Relaxed structures from a DFT study of the aqueous cleavage of the Si-N bond of Si(NH2)3-NH2 (a cluster model of silicon nitride) by H3PO4 with H3O⁺; 3 further explicit waters, its parts already together

They can include metastable forms and fragments. Learned potentials proposed many of the starting structures.

The reactants' complex (20 H, 4 N, 8 O, 1 P and 1 Si atoms, charge +1, singlet), relaxed in B3LYP-D4 in a continuum of water:
34
pbc="F F F"
N -1.432 0.858 -1.185
Si 0.208 1.195 -1.872
N -0.076 1.869 -3.373
N 1.275 -0.081 -1.857
N 0.845 2.33 -0.593
O 0.026 -0.786 3.281
P -0.305 0.526 2.446
O -0.728 1.556 3.596
O 0.947 1.092 1.82
O -1.456 0.274 1.504
O 0.976 -2.682 1.675
O -2.053 -1.721 -2.038
O 2.616 -0.754 0.712
O -1.598 -2.336 0.563
H -1.805 -0.037 -1.6
H -2.124 1.596 -1.37
H -0.921 2.388 -3.605
H 0.665 2 -4.059
H 1.821 -0.357 -1.034
H 1.798 2.654 -0.809
H 0.888 1.875 0.373
H 0.272 3.179 -0.49
H 1.261 -0.795 -2.583
H -1.589 1.368 4.006
H -1.427 0.695 -0.138
H 1.407 -3.454 2.072
H 0.358 -1.556 2.728
H -1.895 -2.065 -1.119
H -2.968 -1.961 -2.249
H 1.698 -2.123 1.287
H 3.539 -0.658 0.989
H 2.113 -0.037 1.174
H -1.637 -1.42 0.924
H -0.702 -2.633 0.824

The products' complex (20 H, 4 N, 8 O, 1 P and 1 Si atoms, charge +1, singlet), relaxed in B3LYP-D4 in a continuum of water:
34
pbc="F F F"
N 1.399 -0.21 2.263
Si -0.08 -0.44 1.458
N 0.133 -2.379 1.592
N -0.328 1.468 1.273
N 2.38 -0.143 -1.763
O -0.288 -0.066 -2.63
P -1.133 -0.283 -1.398
O -1.933 -1.647 -1.62
O -0.121 -0.618 -0.209
O -2.054 0.822 -0.975
O 0.45 2.569 -2.847
O -1.572 -0.656 2.193
O 1.825 2.343 -0.505
O -3.292 -2.237 0.605
H 1.984 -0.962 2.615
H 1.796 0.703 2.462
H 0.172 -2.716 2.559
H 0.985 -2.708 1.126
H -0.454 1.977 2.153
H 0.474 1.894 0.773
H 2.551 -0.944 -1.147
H 3.106 -0.107 -2.486
H -1.15 1.641 0.676
H 2.383 0.739 -1.207
H 1.43 -0.23 -2.197
H 0.114 1.637 -2.833
H -0.344 3.124 -2.85
H -2.084 0.125 2.445
H -2.8 -1.683 1.252
H -0.647 -2.871 1.144
H 2.468 3.055 -0.366
H 1.326 2.584 -1.328
H -4.195 -1.885 0.604
H -2.501 -1.896 -0.832

An intermediate (20 H, 4 N, 8 O, 1 P and 1 Si atoms, charge +1, singlet), relaxed in B3LYP-D4 in a continuum of water:
34
pbc="F F F"
N 1.556 1.718 0.646
Si -0.287 1.337 0.12
N -2.097 0.911 -0.429
N -0.424 0.204 1.666
N -0.013 2.438 -1.462
O 0.941 -1.933 -2.233
P 1.351 -0.583 -1.706
O 2.589 -0.748 -0.679
O 0.179 -0.064 -0.784
O 1.752 0.481 -2.686
O -2.354 -1.753 0.666
O -0.811 2.662 1.064
O 1.567 -2.07 1.422
O -0.26 -3.273 -0.238
H 1.629 1.851 1.66
H 0.922 -2.652 0.95
H -2.36 -0.046 -0.128
H -2.216 0.912 -1.447
H -0.509 0.733 2.539
H 0.381 -0.435 1.757
H -0.865 2.618 -2.002
H 0.152 -2.86 -1.049
H -1.238 -0.428 1.613
H -1.255 3.393 0.614
H 2.219 0.973 0.392
H 1.923 2.585 0.24
H -1.678 -2.386 0.318
H 0.375 3.363 -1.248
H 0.65 1.963 -2.105
H -2.797 1.554 -0.047
H -3.134 -2.282 0.886
H 2.09 -2.654 1.991
H 2.343 -1.306 0.112
H -0.318 -4.224 -0.414

An intermediate (20 H, 4 N, 8 O, 1 P and 1 Si atoms, charge +1, singlet), relaxed in B3LYP-D4 in a continuum of water:
34
pbc="F F F"
N 1.455 1.162 1.815
Si 0.36 1.324 0.469
N -1.044 0.389 1.425
N 1.798 2.175 -0.569
N -0.688 2.616 0.113
O 0.464 -2.284 0.263
P 0.861 -1.399 -0.97
O 0.301 -1.849 -2.271
O 0.401 0.06 -0.661
O 2.425 -1.427 -0.983
O 3.438 -0.752 1.279
O -2.03 -2.792 0.571
O -3.046 -0.523 -0.495
O -2.034 -0.637 -3.005
H 1.061 0.931 2.727
H 2.728 -0.108 1.561
H -0.724 -0.504 1.813
H -1.425 0.928 2.21
H 2.637 1.587 -0.602
H 2.093 3.086 -0.203
H -1.648 2.672 0.442
H -0.421 3.439 -0.418
H 1.519 2.326 -1.544
H -1.162 -1.058 -2.8
H 2.141 1.906 1.948
H 2.878 -1.201 -0.09
H 3.397 -1.481 1.918
H -2.306 -3.569 0.061
H -0.534 -2.502 0.371
H -1.834 0.159 0.796
H -2.739 -0.505 -1.44
H -4.003 -0.375 -0.518
H -1.815 0.229 -3.379
H -2.503 -2.02 0.163

An intermediate (20 H, 4 N, 8 O, 1 P and 1 Si atoms, charge +1, singlet), relaxed in B3LYP-D4 in a continuum of water:
34
pbc="F F F"
N -0.83 -0.143 1.36
Si -0.087 -1.279 0.275
N 1.005 -0.403 -0.962
N -0.205 -2.964 0.143
N 1.469 -1.434 1.424
O 1.573 2.215 -0.231
P 0.492 3.208 0.12
O 0.175 4.314 -0.826
O 0.941 3.787 1.561
O -0.874 2.417 0.413
O -1.733 -2.587 -2.982
O -1.515 -1.081 -0.875
O -2.315 1.247 -1.611
O 2.892 1.007 1.802
H -0.471 -0.088 2.313
H -0.762 1.496 0.822
H 1.923 -0.849 -1.078
H 1.198 0.599 -0.687
H 0.409 -3.616 0.622
H -0.956 -3.436 -0.352
H 2.191 -2.048 1.031
H 1.218 -1.845 2.33
H 0.373 4.505 1.887
H 2.44 1.522 1.087
H -1.849 -0.174 1.4
H -3.269 1.381 -1.499
H -2.419 -3.267 -2.879
H -1.858 -0.155 -1.15
H -0.92 -3.082 -3.173
H 0.587 -0.365 -1.898
H -1.883 1.841 -0.954
H 1.948 -0.528 1.633
H 2.701 1.492 2.618
H -1.588 -1.686 -1.684

An intermediate (20 H, 4 N, 8 O, 1 P and 1 Si atoms, charge +1, singlet), relaxed in B3LYP-D4 in a continuum of water:
34
pbc="F F F"
N -0.19 0.015 -1.521
Si -1.24 -1.041 -0.415
N 0.147 -2.388 -0.4
N -2.345 -2.053 -1.199
N -0.992 -0.781 1.288
O 1.29 0.495 2.059
P 2.273 0.587 0.797
O 2.539 -0.799 0.261
O 3.551 1.175 1.57
O 1.74 1.573 -0.206
O -0.235 2.867 2.359
O -2.457 0.39 -0.49
O 2.317 -1.159 -2.453
O -1.728 2.695 0.13
H 0.531 -0.506 -2.059
H 0.377 0.74 -1.013
H 1.049 -1.991 -0.072
H -0.082 -3.17 0.224
H -2.179 -3.039 -1.376
H -3.273 -1.756 -1.488
H -0.796 -1.615 1.845
H -1.705 -0.234 1.772
H 4.274 1.448 0.981
H -1.174 2.742 0.96
H -0.766 0.517 -2.206
H 2.807 -0.499 -2.965
H -0.755 2.802 3.175
H -3.337 0.243 -0.104
H 0.359 2.086 2.37
H 0.326 -2.803 -1.321
H 2.563 -0.991 -1.511
H 0.433 0.019 1.796
H -1.175 3.066 -0.576
H -2.146 1.364 -0.212

An intermediate (20 H, 4 N, 8 O, 1 P and 1 Si atoms, charge +1, singlet), relaxed in B3LYP-D4 in a continuum of water:
34
pbc="F F F"
N -1.773 0.306 1.097
Si -0.033 0.018 1.896
N -0.699 0.011 3.452
N 0.487 1.651 1.163
N 1.765 -0.186 2.638
O 0.72 1.52 -1.566
P -0.467 1.18 -2.433
O -0.946 2.564 -3.086
O -1.623 0.495 -1.746
O -0.013 0.35 -3.711
O 2.381 -0.649 -0.996
O 0.326 -1.247 0.905
O -1.198 -2.097 -1.143
O 0.932 -1.994 -2.963
H -2.389 -0.5 1.251
H -1.737 0.446 0.063
H -0.16 -0.118 4.304
H -1.694 0.089 3.642
H -0.188 2.399 1.369
H 1.393 2.006 1.488
H 2.495 -0.162 1.917
H 2.019 0.52 3.339
H 0.556 1.606 0.104
H -1.775 2.501 -3.59
H -2.269 1.116 1.487
H 1.823 -0.998 -0.272
H 1.906 0.177 -1.246
H 1.86 -1.099 3.098
H 1.58 -1.632 -2.312
H -0.311 -1.593 0.226
H -1.494 -1.202 -1.452
H -1.998 -2.635 -1.038
H 0.179 -2.272 -2.397
H 0.343 -0.572 -3.488

An intermediate (20 H, 4 N, 8 O, 1 P and 1 Si atoms, charge +1, singlet), relaxed in B3LYP-D4 in a continuum of water:
34
pbc="F F F"
N 0.314 1.814 1.726
Si 0.985 0.202 0.809
N 2.157 1.364 -0.24
N 1.58 -1.272 -0.075
N -0.315 -0.896 1.75
O -2.662 1.366 -0.068
P -1.713 0.565 -0.888
O -1.714 1.097 -2.372
O -0.241 0.586 -0.437
O -2.169 -0.949 -0.915
O -2.438 0.95 2.611
O 2.1 0.148 2.131
O -0.149 -0.391 -3.85
O -0.125 -2.241 -1.847
H 1.045 2.237 2.305
H -0.016 2.532 1.074
H 2.088 1.156 -1.242
H 3.138 1.24 0.028
H 1.793 -2.045 0.56
H 0.573 -1.904 -1.149
H 0.133 -1.397 2.522
H -0.727 -1.605 1.136
H 2.44 -1.124 -0.607
H -1.123 0.565 -3.003
H -1.11 -0.374 2.16
H -3.217 0.531 3.007
H -0.48 1.63 2.351
H 2.72 -0.593 2.094
H -2.667 1.111 1.662
H 1.962 2.367 -0.154
H -0.572 -0.724 -4.657
H -0.085 -1.172 -3.243
H -0.053 -3.206 -1.889
H -1.454 -1.568 -1.288

An intermediate (20 H, 4 N, 8 O, 1 P and 1 Si atoms, charge +1, singlet), relaxed in B3LYP-D4 in a continuum of water:
34
pbc="F F F"
N 1.249 -0.612 2.407
Si 0.48 -0.447 0.591
N 0.047 -2.369 0.649
N 0.921 1.449 0.7
N 2.093 -0.759 -0.172
O -0.009 0.629 -3.3
P -0.978 0.481 -2.073
O -2.292 -0.099 -2.466
O -0.238 -0.369 -1.024
O -1.093 1.962 -1.52
O -2.386 2.18 0.733
O -1.038 -0.094 1.35
O 2.381 0.852 -2.347
O -3.149 -1.287 -0.064
H 0.587 -0.277 3.115
H 2.118 -0.083 2.54
H -0.656 -2.6 1.358
H 0.856 -2.973 0.825
H 0.515 1.907 1.522
H 1.929 1.63 0.719
H 2.339 0.264 -1.513
H 2.9 -0.764 0.454
H 0.552 1.957 -0.113
H 2.138 -1.635 -0.696
H 1.478 -1.577 2.666
H -1.673 2.095 -0.697
H -2.109 2.968 1.225
H -1.886 1.422 1.134
H -1.799 -0.549 0.922
H -0.344 -2.668 -0.251
H 3.086 0.479 -2.897
H 0.969 0.729 -3.008
H -4.021 -0.944 0.183
H -2.967 -0.899 -0.951
